Relaxed surfaces of Ba2Ir3O9 (I23)

Miller indices refer to the conventional cell with roughly a = 9.5 Å. A slab's termination, or an adsorbate's site, needn't be the most stable one. Unless it was free, the lattice is the bulk crystal's, which may come from another functional.

A (332) slab (24 Ba, 36 Ir and 108 O atoms, net moment 4 μB), relaxed in r2SCAN with the first 64 atoms held:
168
Lattice="13.3561 0 0 0.0123 15.6832 0 0 0 27.7806" pbc="T T F"
O 2.412 11.144 11.641
O 2.402 6.109 11.721
O 10.96 6.105 11.723
Ir 8.984 6.152 11.81
Ir 4.384 0.983 11.936
O 2.409 1.02 12.027
O 10.966 1.024 12.025
O 6.351 1.154 11.974
O 10.969 11.419 12.224
Ir 10.023 2.764 12.252
Ba 0.007 4.433 12.364
O 0.012 10.212 12.438
O 8.547 15.216 12.377
O 8.883 4.35 12.553
O 4.834 4.889 12.649
Ir 1.066 11.857 12.827
Ir 5.637 6.682 12.938
O 2.086 13.557 12.92
O 4.497 14.948 12.854
Ba 0.018 15.146 12.91
O 10.972 14.104 13.026
O 2.409 3.681 13.094
Ba 2.541 8.754 13.128
Ba 10.84 8.752 13.124
O 6.69 8.324 13.328
Ir 10.023 0.094 13.512
O 11.295 3.416 13.584
O 4.282 1.829 13.741
O 9.08 1.833 13.739
O 0.339 1.955 13.671
O 9.09 6.869 13.659
Ir 2.306 1.876 13.827
O 4.3 12.432 14.043
O 9.099 12.428 14.044
Ir 11.074 12.391 13.953
O 13.042 12.562 13.991
O 4.291 7.144 14.242
Ir 3.357 14.171 14.27
Ba 6.685 0.157 14.381
O 1.869 10.941 14.395
O 6.69 5.937 14.455
O 2.205 0.075 14.57
O 11.512 0.614 14.667
Ir 7.744 7.581 14.844
O 8.764 9.282 14.937
O 11.175 10.673 14.872
Ba 6.696 10.871 14.928
Ir 12.315 2.406 14.956
O 4.294 9.829 15.044
Ba 4.162 4.477 15.142
Ba 9.219 4.478 15.146
O 9.099 15.089 15.112
O 0.012 4.049 15.346
Ir 3.357 11.502 15.529
O 4.629 14.823 15.602
O 2.412 2.593 15.677
O 7.029 13.363 15.689
O 2.415 13.241 15.757
O 10.972 13.237 15.759
Ir 8.997 13.284 15.845
Ir 4.396 8.116 15.971
O 6.364 8.287 16.009
O 2.421 8.153 16.062
O 10.978 8.157 16.061
O 4.984 9.316 6.301
O 10.279 12.267 6.773
O 5.058 15.19 7.319
O 1.588 3.479 7.696
Ir 4.18 9.18 7.784
O 10.912 9.5 7.935
O 2.432 9.883 7.911
Ir 10.564 11.328 8.162
O 11.05 4.317 8.307
O 8.502 8.229 8.501
O 4.579 7.615 8.737
Ba 0.414 12.961 8.68
O 1.98 6.427 8.84
Ba 13.337 8.178 8.841
Ir 1.161 4.742 8.885
Ir 5.518 15.555 8.916
Ba 10.4 1.895 9.045
O 10.982 7.028 9.056
O 6.861 1.152 9.199
Ba 2.712 1.737 9.235
O 2.626 12.349 9.245
Ir 9.971 8.64 9.459
O 4.316 10.151 9.547
O 0.393 10.645 9.575
O 9.409 10.558 9.613
O 11.382 12.305 9.577
O 9.164 15.381 9.716
Ir 2.377 10.508 9.775
Ir 11.062 5.285 9.868
O 13.038 5.559 9.885
O 4.187 5.233 9.997
O 9.13 5.299 10.06
Ir 3.344 6.993 10.189
O 4.111 15.466 10.202
Ba 6.647 8.59 10.281
O 1.731 3.716 10.435
O 2.193 8.645 10.403
O 6.575 14.61 10.365
O 11.562 9.221 10.569
Ir 7.79 0.415 10.791
O 11.231 3.497 10.802
Ba 6.664 3.8 10.836
O 8.736 2.151 10.91
O 4.3 2.683 10.943
Ir 12.35 11.007 10.938
O 9.091 8.024 11.147
Ba 9.281 13.051 11.084
Ba 4.264 12.962 11.199
O 0.044 12.668 11.303
Ir 3.349 4.366 11.514
O 4.604 7.664 11.528
O 7.008 6.238 11.61
O 10.924 2.801 16.273
Ir 10.027 9.896 16.265
Ba 0.036 11.526 16.279
O 13.35 1.64 16.441
O 8.504 6.659 16.436
O 8.86 11.48 16.584
O 4.912 11.942 16.647
Ir 1.037 3.246 16.883
O 4.532 6.434 16.946
Ba 0.039 6.448 17.02
Ir 5.623 13.768 17.016
Ba 2.699 0.115 17.149
Ba 10.933 0.184 17.084
O 2.228 4.898 17.074
O 2.384 10.863 17.139
O 10.888 5.441 17.162
O 6.657 15.36 17.466
Ir 10.001 7.207 17.556
O 11.301 10.671 17.641
O 4.26 8.985 17.766
O 9.118 8.986 17.796
O 0.259 9.114 17.757
O 9.213 13.961 17.778
Ir 2.258 8.994 17.914
O 13.03 3.922 18.04
Ir 11.119 3.657 18.074
O 9.101 3.707 18.33
O 4.258 13.997 18.271
O 1.782 2.217 18.441
Ba 6.575 7.377 18.36
O 6.845 13.056 18.425
Ir 3.457 5.799 18.481
O 4.835 4.21 18.604
O 2.059 7.172 18.574
O 4.443 1.565 18.725
O 11.537 7.638 18.734
O 11.16 2.025 18.86
Ir 12.046 9.409 18.912
Ir 7.816 14.8 18.888
Ir 3.356 3.011 19.033
Ba 4.149 11.507 18.995
Ba 9.168 11.565 19.027
O 8.98 6.685 19.219
Ba 6.791 2.463 19.401
O 2.316 9.814 19.539
O 2.589 4.584 19.742
O 4.498 6.639 19.692
O 10.935 4.557 19.817
Ir 9.11 4.95 19.836
O 8.017 0.218 20.235
O 11.23 10.259 20.247
O 7.805 4.392 20.91
